Relaxed structures: Hf3Lu on amorphous ZrO2

The learned potential PET-MAD made the oxide and the electrode by melting and quenching. DFT then relaxed the atoms toward forces of 0.1 eV/Å.

A periodic stack of oxide and electrode (Hf38Lu12O84Zr42), relaxed in r2SCAN:
176
Lattice="10.5 0 0 0 10.5 0 0 0 24.7946" pbc="T T T"
O 8.694 0.777 0.016
Zr 1.127 6.093 0.208
O 3.182 7.019 0.279
Zr 9.924 2.481 0.805
O 0.645 4.211 0.814
Zr 9.689 9.46 0.796
O 0.44 0.669 0.883
Zr 6.842 0.857 0.912
O 3.82 0.167 1.139
O 5.343 2.451 1.124
O 7.599 6.42 1.078
O 0.222 7.634 1.16
O 8.037 2.835 1.404
O 2.626 2.244 1.647
O 5.197 8.225 1.592
O 7.903 9.405 1.684
Zr 6.765 4.397 1.791
O 4.958 5.429 1.758
Zr 1.971 0.011 2.061
O 2.006 5.925 2.233
Zr 6.987 7.668 2.528
Zr 1.68 3.886 2.576
O 2.611 8.607 2.605
Zr 3.884 7.015 2.689
O 0.095 2.61 2.774
O 6.083 0.643 2.858
O 0.099 9.534 2.888
Zr 4.364 1.933 3.036
Zr 0.856 7.571 3.241
O 7.314 5.572 3.407
O 10.081 6.119 3.51
O 6.212 3.204 3.581
O 3.547 3.76 3.559
O 2.709 0.81 3.742
O 5.46 7.348 3.983
O 8.788 1.198 4.062
O 8.075 8.205 4.248
Zr 6.848 1.332 4.62
O 1.115 4.078 4.561
O 2.768 6.648 4.641
Zr 10.166 2.633 4.865
Zr 9.361 9.848 4.909
Zr 6.655 4.598 5.145
O 4.804 1.338 5.19
Zr 9.144 6.513 5.205
O 0.2 8.16 5.187
O 8.822 4.242 5.44
Zr 2.939 4.507 5.407
O 0.544 0.883 5.568
O 4.145 9.21 5.705
Zr 2.845 0.49 5.83
Zr 6.122 8.264 5.783
O 7.149 10.14 5.771
O 4.883 4.684 6.019
O 7.229 6.409 6.081
O 2.728 2.649 6.235
O 6.836 2.727 6.161
Zr 2.977 7.657 6.52
O 1.929 9.458 6.997
O 2.61 5.436 7.209
O 4.876 7.202 7.233
Hf 8.414 3.27 7.406
Hf 0.071 8.405 7.396
Lu 5.412 1.709 7.49
Hf 10.365 0.928 7.66
Hf 7.906 9.897 7.802
Hf 2.384 2.683 8.218
Lu 4.643 5.142 8.218
Lu 8.139 6.727 8.223
Hf 0.94 5.811 8.344
Lu 2.476 10.243 9.048
Lu 5.292 8.212 9.081
Hf 10.254 3.481 9.555
Hf 8.107 1.651 9.943
Hf 9.628 9.206 10.142
Hf 7.253 4.469 10.165
Hf 4.698 2.671 10.282
Hf 2.502 7.659 10.557
Lu 6.043 10.379 11.096
Hf 10.311 6.473 11.185
Lu 2.081 4.21 11.253
Hf 0.621 1.35 11.382
Hf 4.844 5.599 11.514
Hf 7.459 7.423 11.481
Hf 9.379 3.727 12.189
Hf 3.326 0.43 12.311
Hf 6.243 2.719 12.583
Hf 4.679 8.226 12.835
Hf 0.958 9.155 12.765
Hf 8.628 10.14 12.764
Hf 2.185 6.566 13.325
Hf 7.194 5.293 13.44
Hf 3.569 3.164 13.947
Hf 9.55 7.187 13.997
Hf 5.678 0.323 14.315
Hf 1.249 1.22 14.366
Hf 8.614 2.023 14.48
Lu 0.591 4.375 14.552
Hf 7.061 8.032 14.707
Hf 2.938 9.18 15.13
Lu 4.518 6.154 15.299
Hf 9.547 9.868 15.49
Hf 5.84 3.192 15.778
Hf 1.11 7.021 16.146
Lu 8.39 4.833 16.335
Hf 3.911 1.17 16.617
Hf 7.209 0.863 16.917
Hf 2.664 4.23 16.878
Hf 5.389 8.761 17.058
Lu 10.305 2.071 17.262
O 6.61 3.943 17.719
Lu 8.595 7.93 17.735
O 4.184 5.03 17.995
O 0.279 7.439 18.149
O 5.586 0.019 18.18
O 1.338 3.508 18.292
O 8.348 5.843 18.347
Zr 3.206 7.099 18.419
O 3.384 1.491 18.606
Zr 0.148 5.388 18.635
Zr 6.102 6.054 18.553
O 7.943 1.521 18.795
O 6.705 8.146 18.754
Zr 0.52 9.455 18.916
O 0.452 0.96 19.048
Zr 4.93 3.048 19.02
Zr 8.087 3.548 19.377
O 2.426 8.669 19.58
Zr 3.94 10.163 19.556
O 9.082 9.135 19.739
Zr 7.127 10.172 19.65
Zr 1.813 2.271 19.908
O 1.836 5.989 19.868
O 4.693 6.716 19.971
O 6.27 4.31 20.192
O 9.69 4.498 20.206
O 5.598 1.396 20.384
O 3.476 3.419 20.463
O 2.555 0.613 20.92
O 5.356 9.44 20.959
O 8.089 2.787 21.325
Zr 1.755 7.231 21.398
O 0.817 9.052 21.384
O 1.067 3.332 21.48
O 10.185 6.863 21.606
Zr 5.331 7.456 21.712
O 7.715 10.454 21.723
O 7.4 7.646 21.93
Zr 9.258 8.785 21.874
Zr 10.056 4.764 22.244
Zr 5.626 0.664 22.342
Zr 2.869 3.812 22.395
Zr 6.427 3.834 22.362
O 7.989 5.144 22.419
O 4.747 5.251 22.41
O 3.425 8.009 22.38
O 10.207 0.138 22.745
Zr 8.756 1.513 22.758
O 4.634 2.573 22.792
Zr 1.775 10.485 22.758
O 1.657 5.58 22.863
O 3.879 0.117 23.266
O 2.071 1.97 23.436
O 6.88 1.997 23.438
O 9.744 3.092 23.595
Zr 7.877 6.63 23.846
O 5.62 7.39 23.835
O 8.98 8.438 23.913
O 9.805 5.88 24.05
O 6.463 4.681 24.4
O 5.984 10.211 24.351
O 3.299 4.096 24.464
Zr 4.612 5.645 24.499
O 2.001 9.406 24.469
Zr 4.121 8.935 24.643
Zr 3.702 1.923 24.668

A periodic stack of oxide and electrode (Hf38Lu12O84Zr42), relaxed in r2SCAN:
176
Lattice="10.5 0 0 0 10.5 0 0 0 25.2117" pbc="T T T"
O 5.522 6.699 0.016
O 5.743 9.526 0.345
Zr 1.964 2.89 0.433
Zr 6.946 5.347 0.392
Zr 7.034 0.721 0.474
O 2.816 1.005 0.717
Zr 9.323 3.051 0.756
O 0.586 4.369 1.074
Zr 9.169 8.553 1.063
O 3.02 6.414 1.399
O 0.17 6.921 1.474
O 0.201 1.879 1.64
O 8.614 4.851 1.733
O 7.653 2.511 1.76
Zr 2.057 8.279 1.953
O 0.339 9.4 1.961
O 8.37 10.453 2.032
O 5.646 1.014 2.082
O 5.879 4.778 2.147
O 3.142 3.173 2.217
O 8 7.574 2.343
O 3.643 9.496 2.368
Zr 3.7 1.193 2.634
Zr 3.868 5.087 2.768
Zr 0.009 5.462 2.958
Zr 10.317 0.524 3.1
Zr 7.445 3.92 3.324
O 1.849 0.629 3.475
O 6.048 9.296 3.621
Zr 7.045 0.61 3.778
O 1.841 5.319 3.82
O 4.546 6.755 3.788
O 2.213 8.09 3.974
O 8.846 1.697 4.071
O 9.348 4.291 4.194
Zr 7.371 7.872 4.205
O 6.353 2.571 4.296
O 10.104 6.84 4.423
Zr 4.237 8.75 4.374
O 8.449 9.572 4.497
O 4.18 0.805 4.591
O 4.121 4.186 4.642
O 7.158 5.66 4.662
O 1.098 2.704 4.879
O 0.132 0.22 5.268
Zr 2.127 0.731 5.546
Zr 1.485 7.133 5.626
Zr 2.275 4.115 5.665
Zr 5.216 5.748 5.663
O 5.672 7.845 5.749
Zr 9.848 2.281 5.797
O 6.569 0.589 5.938
Zr 8.997 5.64 5.931
Zr 5.212 2.148 6.025
O 3.112 9.418 6.075
O 8.259 7.573 6.188
O 0.557 5.33 6.326
O 3.209 6.137 6.283
Zr 9.3 9.446 6.423
O 3.166 2.358 6.452
O 8.653 3.704 6.612
O 5.699 4.014 6.689
O 0.384 8.293 6.818
O 8.953 1.028 7.251
Lu 6.714 7.601 7.78
Hf 7.003 0.257 7.984
Hf 3.732 9.603 8.062
Hf 2.359 2.421 8.431
Hf 3.539 6.582 8.392
Lu 0.641 5.044 8.496
Hf 8.287 3.242 8.559
Hf 5.562 4.398 8.669
Hf 0.971 8.302 8.798
Hf 10.255 0.852 8.919
Hf 4.947 1.578 9.743
Hf 8.762 8.834 10.032
Hf 8.534 5.82 10.068
Hf 5.805 9.279 10.2
Hf 2.321 0.153 10.35
Hf 3.187 4.369 10.547
Hf 10.203 3.294 10.809
Hf 7.892 1.163 10.908
Hf 5.733 6.431 11.133
Hf 0.617 6.326 11.466
Lu 3.22 7.912 11.528
Lu 7.055 3.918 11.974
Lu 10.475 10.145 12.307
Hf 1.923 2.183 12.368
Hf 7 9.658 12.835
Lu 5.088 1.684 13
Hf 3.824 5.156 13.203
Lu 8.319 6.692 13.174
Lu 10.461 4.135 13.929
Hf 8.302 1.52 14.082
Hf 5.218 7.616 14.132
Lu 2.881 10.086 14.265
Hf 1.497 6.998 14.442
Hf 2.785 2.827 14.854
Hf 9.214 9.122 14.866
Hf 6.388 5.099 15.191
Hf 0.396 1.2 15.459
Hf 6.229 10.334 15.548
Hf 3.508 5.406 16.141
Hf 9.806 6.233 16.389
Lu 5.286 2.671 16.576
Hf 7.142 7.811 16.581
Hf 0.946 8.864 16.784
Lu 8.448 3.181 16.979
Hf 3.922 8.299 16.956
Hf 1.292 3.526 17.301
Hf 2.996 0.898 17.395
Hf 8.746 10.429 17.466
O 10.047 4.647 17.715
O 2.996 4.622 18.182
O 4.068 9.892 18.374
O 4.5 2.077 18.549
O 7.784 8.697 18.548
Lu 5.212 5.772 18.674
Zr 2.051 6.53 18.757
O 8.12 3.194 19.128
Hf 0.635 1.199 19.248
Zr 5.844 9.079 19.176
Zr 9.714 8.15 19.253
O 9.354 0.033 19.587
Zr 2.497 9.32 19.743
Zr 6.432 2.348 19.819
Zr 3.289 3.266 19.85
Zr 9.837 4.139 19.822
O 9.031 6.215 19.841
O 5.343 4.071 19.947
O 6.014 7.202 20.063
O 1.257 4.861 20.198
O 6.443 0.275 20.259
O 1.087 7.731 20.287
O 2.421 1.426 20.359
O 3.507 6.015 20.486
O 4.367 9.193 20.914
O 0.052 2.508 21.069
O 1.29 9.986 21.439
O 5.01 2.145 21.542
O 9.218 8.395 21.539
Zr 8.435 10.462 21.467
O 7.741 1.891 21.689
O 8.734 4.374 21.659
Zr 4.758 7.225 21.678
Zr 8.507 6.357 21.754
O 2.805 3.487 22
Zr 2.093 5.44 22
Zr 5.176 0.24 22.133
Zr 1.52 1.379 22.273
O 0.01 6.238 22.543
Zr 0.643 8.341 22.483
O 9.911 0.621 22.637
O 6.707 6.863 22.557
O 2.523 7.437 22.595
O 6.868 9.648 22.551
Zr 9.207 2.712 22.836
O 4.235 5.554 22.954
O 3.219 0.445 23.099
Zr 4.775 3.463 23.211
O 4.688 8.467 23.469
O 0.773 2.506 23.957
O 5.497 1.117 24.095
O 6.396 4.102 24.195
O 1.87 5.52 24.209
Zr 6.693 8.262 24.19
O 9.237 4.369 24.318
O 0.043 8.097 24.39
O 8.409 1.865 24.58
Zr 3.526 6.801 24.586
O 3.616 3.411 24.725
Zr 10.483 5.964 24.773
O 8.236 6.883 24.919
O 8.138 9.572 24.863
Zr 3.945 10.181 24.913
O 2.687 8.587 25.199

A periodic stack of oxide and electrode (Hf38Lu12O84Zr42), relaxed in r2SCAN:
176
Lattice="10.5 0 0 0 10.5 0 0 0 24.9238" pbc="T T T"
O 5.064 2.458 0.082
Zr 4.387 0.36 0.194
Zr 3.754 4.208 0.201
Zr 7.489 9.714 0.245
Zr 7.263 2.282 0.424
O 5.41 5.551 0.386
O 1.415 8.023 0.389
O 8.854 3.76 0.605
O 2.255 5.46 0.656
O 2.542 10.424 0.735
O 0.43 1.124 0.816
O 9.384 9.005 0.993
O 8.462 0.841 1.177
O 6.081 0.416 1.38
Zr 5.691 7.212 1.478
O 7.641 5.989 1.783
O 4.358 8.789 1.802
O 0.705 3.45 1.886
Zr 2.11 1.839 2.046
O 10.226 5.869 2.138
Zr 2.083 8.873 2.139
O 6.897 3.208 2.224
O 3.52 3.659 2.265
Zr 9.07 7.492 2.342
O 7.049 8.626 2.284
Zr 9.888 0.121 2.488
O 4.019 1.025 2.639
Zr 8.95 4.121 2.748
Zr 1.676 5.087 2.793
O 2.364 6.988 2.914
Zr 5.234 2.614 3.133
O 0.151 8.567 3.124
O 1.497 0.151 3.154
Zr 5.553 9.866 3.257
O 5.249 6.719 3.39
O 9.463 2.231 3.498
O 6.244 1.039 4.193
O 8.896 10.098 4.239
O 2.013 2.353 4.28
O 10.492 4.561 4.287
O 7.721 4.763 4.366
O 8.817 7.194 4.53
O 2.701 5.119 4.598
O 3.988 9.383 4.57
O 5.099 3.531 4.842
Zr 6.703 6.823 4.805
Zr 3.31 7.071 4.819
O 6.527 8.949 5.03
Zr 2.464 0.233 5.133
Zr 0.148 2.57 5.179
O 1.741 8.47 5.274
Zr 10.168 8.719 5.262
O 0.464 0.554 5.733
Zr 7.558 0.202 5.759
Zr 9.376 5.462 5.864
Zr 3.278 3.672 6.044
O 5.049 6.876 5.995
Zr 6.744 3.702 6.152
O 3.506 1.545 6.291
O 8.964 3.398 6.314
O 7.378 5.784 6.536
O 1.243 3.565 6.669
O 0.073 6.988 6.74
Lu 5.003 9.023 6.788
O 8.921 9.419 6.797
O 6.882 1.805 6.905
O 5.094 4.428 7.268
Hf 1.829 8.075 7.437
Hf 4.018 6.266 7.785
Lu 0.198 0.076 7.876
Hf 3.331 1.092 8.297
Lu 8.944 3.167 8.525
Hf 7.226 5.812 8.629
Hf 8.042 8.836 8.619
Hf 1.567 3.787 8.726
Hf 10.132 6.311 8.75
Hf 6.421 0.867 8.814
Lu 4.666 3.668 9.294
Hf 5.466 7.915 9.826
Hf 3.006 9.196 10.185
Hf 9.014 0.706 10.385
Hf 2.299 6.278 10.384
Hf 1.377 1.207 10.573
Lu 0.042 8.575 10.732
Hf 8.011 7.06 11.163
Hf 7.025 2.614 11.325
Hf 10.174 4.606 11.264
Hf 4.279 0.976 11.683
Hf 6.896 9.883 11.715
Hf 2.614 3.626 11.869
Lu 5.424 5.617 12.007
Hf 1.923 9.629 12.85
Hf 9.914 2.097 12.865
Hf 4.614 8.641 12.916
Hf 2.659 6.368 13.351
Hf 7.941 4.169 13.665
Lu 9.726 6.76 13.673
Lu 9.572 9.765 13.738
Hf 5.087 3.114 13.796
Hf 7.269 1.051 14.205
Hf 2.24 1.708 14.315
Hf 0.783 4.218 14.312
Hf 6.867 8.49 14.756
Hf 4.643 0.18 15.338
Hf 6.121 5.648 15.297
Hf 3.383 4.579 15.845
Hf 1.31 6.682 15.851
Hf 1.777 9.711 15.934
Hf 4.047 7.699 15.968
Lu 9.732 1.703 16.176
Hf 6.558 2.929 16.539
Lu 9.229 8.451 16.803
Lu 9.075 5.1 16.883
Hf 6.966 10.342 17.101
Hf 2.427 1.901 17.354
O 0.713 6.139 17.74
O 3.074 3.932 17.939
O 2.051 10.236 17.948
Lu 6.275 7.164 18.008
O 4.083 7.734 18.239
O 0.492 2.049 18.316
Zr 4.093 9.87 18.422
O 5.996 2.937 18.54
Zr 2.777 6.124 18.569
O 10.049 8.557 18.84
Zr 0.212 10.457 18.906
O 6.214 9.464 18.99
O 3.48 1.456 19.142
O 9.25 4.844 19.112
Zr 4.3 3.261 19.544
Zr 7.342 4.126 19.551
Zr 10.308 6.628 19.57
Zr 8.092 9.004 19.799
Zr 10.317 3.175 19.914
O 6.386 6.055 19.877
O 1.778 7.392 19.961
O 3.637 5.159 20.333
O 0.933 4.882 20.365
O 9.154 0.152 20.465
O 1.323 10.057 20.581
O 8.557 2.856 20.796
O 3.819 9.866 20.843
O 8.949 7.344 20.913
O 5.846 3.839 21.047
O 1.124 2.447 21.317
O 6.318 1.16 21.474
O 3.603 2.695 21.455
Zr 2.511 0.864 21.561
Zr 5.359 5.925 21.646
Zr 2.297 8.31 21.663
O 7.249 9.119 21.802
Zr 2.245 4.349 21.866
O 4.45 7.74 21.932
Zr 8.333 0.982 22.142
Zr 5.375 9.725 22.206
O 2.236 6.378 22.569
Zr 5.426 2.584 22.698
O 7.033 6.19 22.707
Zr 8.691 7.784 22.86
O 0.321 8.027 22.906
O 2.025 9.989 23.018
O 4.222 0.856 23.063
O 4.174 4.505 23.073
O 9.542 1.958 23.432
O 0.931 4.348 23.446
O 8.99 9.781 23.552
O 6.959 3.624 23.725
O 6.937 0.875 23.839
O 9.402 6.161 24.049
Zr 0.963 6.388 24.144
O 5.375 9.304 24.229
Zr 7.55 5.423 24.602
Zr 0.566 9.756 24.565
Zr 0.204 2.921 24.74
O 7.339 7.671 24.727
O 2.393 2.615 24.919

A periodic stack of oxide and electrode (Hf38Lu12O84Zr42), relaxed in r2SCAN:
176
Lattice="10.5 0 0 0 10.5 0 0 0 24.6741" pbc="T T T"
Zr 7.863 5.618 0.03
O 8.202 0.284 0.127
O 8.692 3.469 0.138
Zr 7.116 9.087 0.112
Zr 6.769 2.268 0.249
Zr 4.257 6.329 0.322
Zr 3.782 9.864 0.308
O 8.397 7.698 1.014
O 10.453 1.807 1.133
O 0.507 4.338 1.29
O 3.472 7.961 1.345
O 0.006 9.648 1.358
O 5.124 1.859 1.545
O 3.269 4.883 1.567
O 0.582 7.086 1.55
O 5.622 9.416 1.63
O 2.716 0.187 1.734
O 8.171 5.109 1.986
O 5.524 6.53 2.033
O 7.593 2.099 2.138
Zr 9.313 3.279 2.311
Zr 0.957 0.671 2.587
Zr 1.442 5.576 2.624
Zr 9.501 8.287 2.65
Zr 3.856 3.066 2.712
Zr 6.227 0.563 2.959
Zr 4.549 7.984 3.11
O 8.126 9.823 3.091
O 2.08 2.259 3.321
Zr 6.761 5.601 3.377
O 5.469 4.025 3.5
O 10.482 4.489 3.723
O 10.018 1.851 3.757
O 0.053 7.058 4.025
O 0.231 9.701 4.038
O 4.772 1.597 4.115
O 2.799 4.513 4.099
O 8.04 7.077 4.115
O 2.838 7.267 4.058
O 5.365 9.51 4.213
O 7.872 4.238 4.542
O 5.388 6.727 4.649
O 7.249 1.282 4.669
Zr 9.007 0.325 4.77
Zr 1.294 3.438 5.117
Zr 6.26 2.982 5.153
Zr 9.447 5.671 5.25
Zr 1.306 8.113 5.337
O 2.571 9.812 5.625
Zr 3.493 5.848 5.652
Zr 6.822 7.872 5.829
Zr 4.418 0.052 5.892
O 8.09 9.451 5.951
O 4.91 4.318 6.118
O 10.108 4.095 6.477
O 9.672 1.02 6.649
O 5.22 1.836 6.621
O 7.661 6.022 6.576
O 5.286 8.871 6.724
Lu 1.269 0.457 6.988
O 2.435 7.152 7.095
Hf 3.51 3.043 7.168
Hf 6.06 4.984 7.793
Lu 1.137 5.095 7.83
Lu 9.166 2.747 7.929
Hf 8.774 9.861 7.906
Hf 8.406 6.89 8.32
Hf 0.684 8.06 8.348
Hf 5.949 1.605 8.535
Hf 5.97 9.059 8.661
Hf 3.676 6.893 8.813
Hf 3.409 10.436 9.304
Hf 1.735 2.304 9.505
Hf 4.131 3.892 9.849
Hf 0.62 10.143 10.307
Hf 7 3.483 10.531
Lu 6.386 6.553 10.57
Hf 9.181 8.212 10.779
Hf 7.515 0.11 10.873
Lu 9.376 5.222 10.89
Hf 9.805 2.139 11.249
Hf 1.563 7.255 11.223
Hf 5.011 1.467 11.494
Hf 4.24 8.81 11.629
Hf 1.659 3.906 12.035
Hf 2.429 0.833 12.182
Hf 3.948 5.665 12.152
Lu 7.045 8.377 13.223
Hf 9.768 10.149 13.184
Hf 6.808 5.021 13.302
Lu 7.521 1.881 13.565
Hf 9.89 7.06 13.568
Hf 9.709 4.136 13.851
Hf 2.001 8.775 13.96
Lu 3.928 3.099 14.15
Hf 4.805 10.429 14.147
Hf 0.956 1.843 14.374
Hf 1.906 5.674 14.51
Hf 4.581 7.131 14.465
Hf 7.55 10.241 15.609
Hf 7.081 6.381 15.968
Lu 2.719 0.396 16.515
Lu 10.239 9.235 16.475
Hf 5.989 2.187 16.624
Hf 4.605 4.967 16.609
Lu 9.375 2.233 16.713
Hf 1.881 3.564 16.751
Lu 10.077 5.829 16.753
Hf 5.427 8.743 16.782
Hf 2.546 7.734 16.924
O 10.41 3.953 17.752
O 8.156 5.811 17.805
O 7.623 2.677 17.953
O 1.326 9.383 17.987
O 10.03 7.559 18.103
O 5.494 1.364 18.528
Zr 7.5 0.485 18.585
O 2.897 1.117 18.554
O 2.255 3.713 18.748
Zr 6.903 4.458 18.728
Zr 7.797 7.698 18.742
O 4.705 5.015 18.792
O 5.916 9.039 18.813
O 2.429 7.036 18.908
Zr 4.576 6.983 19.132
Zr 4.139 2.967 19.276
Zr 1.022 0.508 19.36
Zr 4.361 10.283 19.392
O 8.468 9.448 19.486
O 9.682 1.716 19.568
Zr 0.412 3.596 19.706
Zr 0.762 7.859 19.776
O 8.78 4.255 20.097
O 6.487 6.796 20.191
O 2.579 9.594 20.25
O 6.292 3.432 20.511
O 0.202 9.637 20.648
O 1.499 2.081 20.71
O 9.29 7.347 20.722
O 4.238 1.451 20.834
O 0.783 5.322 20.76
O 7.202 0.618 20.874
Zr 8.376 2.358 21.209
O 3.692 3.994 21.226
O 3.917 7.119 21.176
O 4.985 9.395 21.31
Zr 8.81 9.56 21.512
Zr 9.238 5.561 21.653
O 1.426 7.497 21.869
Zr 2.539 5.638 22.055
Zr 2.95 8.91 22.129
Zr 5.801 7.366 22.215
Zr 5.57 0.687 22.253
O 9.757 3.53 22.258
O 9.33 0.805 22.365
Zr 2.723 2.204 22.352
Zr 5.609 3.995 22.39
O 7.314 5.494 22.461
O 7.161 8.882 22.673
O 7.023 2.341 22.816
O 3.447 0.281 23.001
O 4.573 5.648 23.018
O 1.909 3.985 23.131
O 4.602 2.501 23.269
O 9.764 8.865 23.352
O 1.103 1.62 23.581
O 4.373 8.267 23.595
O 9.76 5.903 23.683
O 2.323 6.418 23.991
O 1.835 9.228 23.999
Zr 0.21 3.397 24.146
O 5.724 0.223 24.217
Zr 10.211 0.188 24.23
O 6.352 7.024 24.306
Zr 0.65 7.569 24.266
O 6.21 4.259 24.646

A periodic stack of oxide and electrode (Hf38Lu12O84Zr42), relaxed in r2SCAN:
176
Lattice="10.5 0 0 0 10.5 0 0 0 24.5192" pbc="T T T"
Zr 9.499 0.223 0.265
Zr 2.048 2.642 0.256
Zr 1.901 8.006 0.291
Zr 9.578 5.583 0.596
Zr 7.261 2.784 0.666
O 3.063 4.325 0.797
O 0.286 9.127 0.88
O 3.159 9.407 1.101
O 5.796 9.523 1.139
O 0.702 1.33 1.226
O 0.577 3.981 1.224
O 6.062 6.88 1.231
O 3.428 1.565 1.349
O 0.658 6.642 1.396
O 3.252 6.794 1.484
O 8.374 9.367 1.525
O 5.698 4.163 1.725
O 8.488 4.184 1.718
O 6.001 1.553 1.84
O 8.551 1.421 1.9
O 8.686 6.713 2.097
Zr 4.66 8.101 2.267
Zr 2.014 5.197 2.393
Zr 2.375 0.305 2.617
Zr 10.058 2.774 2.707
Zr 9.793 8.353 2.66
Zr 7.092 10.453 2.683
Zr 6.987 5.69 2.753
Zr 5.192 2.896 3.381
O 3.23 3.905 3.489
O 0.872 9.576 3.482
O 3.426 9.205 3.607
O 1.171 1.797 3.67
O 0.338 4.44 3.721
O 5.216 6.471 3.687
O 5.986 9.03 3.702
O 3.777 1.284 3.845
O 6.811 4.048 4.043
O 8.811 9.61 4.077
O 2.324 6.326 4.194
O 6.249 1.202 4.368
O 10.491 7.382 4.517
O 9.124 1.949 4.553
O 7.774 6.596 4.554
Zr 0.028 0.397 4.999
Zr 2.005 8.333 4.998
Zr 2.558 2.5 5.144
Zr 4.541 10.229 5.175
Zr 3.91 5.444 5.348
Zr 6.16 7.658 5.416
O 4.527 3.436 5.464
Zr 0.536 5.584 5.552
O 4.101 7.869 5.628
Zr 7.624 1.275 5.896
Zr 7.745 4.848 5.861
Lu 9.102 8.243 6.019
O 2.139 4.34 6.186
O 5.851 5.704 6.235
O 6.45 9.789 6.156
O 0.653 9.295 6.334
O 3.747 1.281 6.431
O 0.946 1.724 6.379
O 9.664 4.233 6.497
O 9.072 0.027 6.576
O 6.988 3.047 6.755
Hf 2.295 0.156 7.37
Lu 4.829 2.708 7.614
Hf 3.736 7.903 7.677
Hf 0.369 3.063 7.918
Hf 0.937 7.938 8.11
Hf 9.236 5.834 8.255
Hf 6.035 6.186 8.271
Lu 6.411 9.546 8.305
Hf 2.573 5.115 8.364
Hf 9.375 0.484 8.593
Hf 7.743 3.144 8.741
Hf 8.966 8.222 9.792
Hf 2.443 1.858 10.058
Lu 3.89 9.841 10.25
Hf 5.81 1.597 10.537
Hf 3.396 6.816 10.512
Hf 5.205 4.428 10.565
Hf 0.529 6.499 10.765
Lu 9.997 2.72 10.947
Lu 0.756 9.681 10.913
Lu 6.156 7.722 11.306
Hf 8.092 10.412 11.348
Hf 8.211 5.367 11.358
Hf 2.28 4.238 11.584
Hf 9.333 7.967 12.816
Hf 7.431 2.782 12.926
Hf 4.321 2.663 13.15
Hf 1.231 1.248 13.22
Hf 4.166 5.783 13.305
Lu 3.263 9.178 13.285
Hf 5.838 0.415 13.46
Hf 1.356 6.735 13.715
Hf 9.879 4.297 13.902
Hf 8.789 0.296 14.096
Hf 7.008 5.464 14.143
Lu 6.617 8.349 14.399
Hf 2.137 3.591 14.616
Hf 3.239 1.04 15.629
Lu 0.805 9.413 15.571
Hf 9.265 7.043 15.78
Hf 6.989 1.803 15.906
Hf 3.62 7.478 16.049
Hf 10.269 1.903 16.116
Lu 4.766 4.188 16.34
Hf 8.139 4.321 16.506
Lu 1.324 5.535 16.463
Hf 5.373 9.85 16.769
Hf 6.479 6.922 16.878
O 1.677 0.567 17.105
Hf 8.293 9.553 17.185
O 10.263 6.37 17.731
O 6.92 0.674 17.892
O 2.645 7.691 18.028
Zr 2.099 2.525 18.107
O 10.491 2.479 18.239
O 1.736 4.548 18.371
Zr 2.724 9.73 18.518
O 8.462 4.092 18.578
O 4.499 4.347 18.588
Zr 8.459 1.965 18.76
O 4.796 9.672 18.795
O 6.692 6.579 18.874
Zr 6.418 4.559 19.106
Zr 10.31 4.771 19.169
Zr 3.201 5.97 19.171
O 8.321 8.981 19.233
Zr 10.083 7.9 19.251
O 3.251 1.479 19.444
O 0.834 9.489 19.355
Zr 5.359 1.092 19.543
Zr 6.166 8.342 19.733
O 6.735 2.615 19.938
O 1.26 6.403 20.193
O 9.16 6.185 20.304
O 4.404 7.225 20.4
O 6.484 10.249 20.638
O 8.97 1.145 20.705
O 3 9.445 20.747
O 0.157 3.881 20.868
O 2.868 4.399 20.859
O 1.25 1.439 21.169
O 6.411 5.096 21.171
O 9.979 8.659 21.32
O 4.858 1.884 21.367
Zr 1.117 9.941 21.441
Zr 2.957 2.488 21.591
Zr 8.327 9.8 21.569
O 7.224 7.898 21.709
O 8.318 3.652 21.969
Zr 1.375 5.314 21.98
Zr 8.166 5.852 22.021
Zr 9.919 2.374 22.128
Zr 6.23 3.259 22.124
Zr 3.765 8.104 22.18
O 10.212 0.297 22.873
O 1.409 3.351 22.972
O 4.396 3.908 22.985
O 10.128 5.485 23.117
O 2.033 9.016 23.058
O 2.49 6.585 23.165
O 4.938 9.441 23.181
O 3.104 1.382 23.4
O 5.143 6.894 23.354
O 7.884 9.825 23.55
O 6.152 1.76 23.749
O 6.754 4.388 23.915
O 8.167 6.766 23.947
Zr 6.662 8.168 24.039
O 8.991 2.204 24.059
Zr 4.68 0.553 24.458
Zr 4.814 5.168 24.462
